Relaxed crystal structures

TiSnO4 (Cmmm), relaxed in r2SCAN+U:
{"group": "Cmmm", "cell": {"a": 6.619, "b": 6.639, "c": 3.079}, "sites": [["Ti", "2a", 0, 0, 0], ["Sn", "2c", 0.5, 0, 0.5], ["O", "4g", 0.2972, 0, 0], ["O", "4j", 0, 0.1872, 0.5]]}

TiSnO4 (P-421m), relaxed in r2SCAN+U:
{"group": "P-42_1m", "cell": {"a": 4.671, "c": 6.202}, "sites": [["Ti", "2c", 0, 0.5, 0.1179], ["Sn", "2c", 0, 0.5, 0.6281], ["O", "4e", 0.301, 0.801, 0.1133], ["O", "4e", 0.3088, 0.8088, 0.6349]]}

ZnIn2O4 (Fd-3m), relaxed in r2SCAN+U:
{"group": "Fd-3m", "origin": 2, "cell": {"a": 8.925}, "sites": [["Zn", "8a", 0.125, 0.125, 0.125], ["In", "16d", 0.5, 0.5, 0.5], ["O", "32e", 0.256, 0.256, 0.256]]}
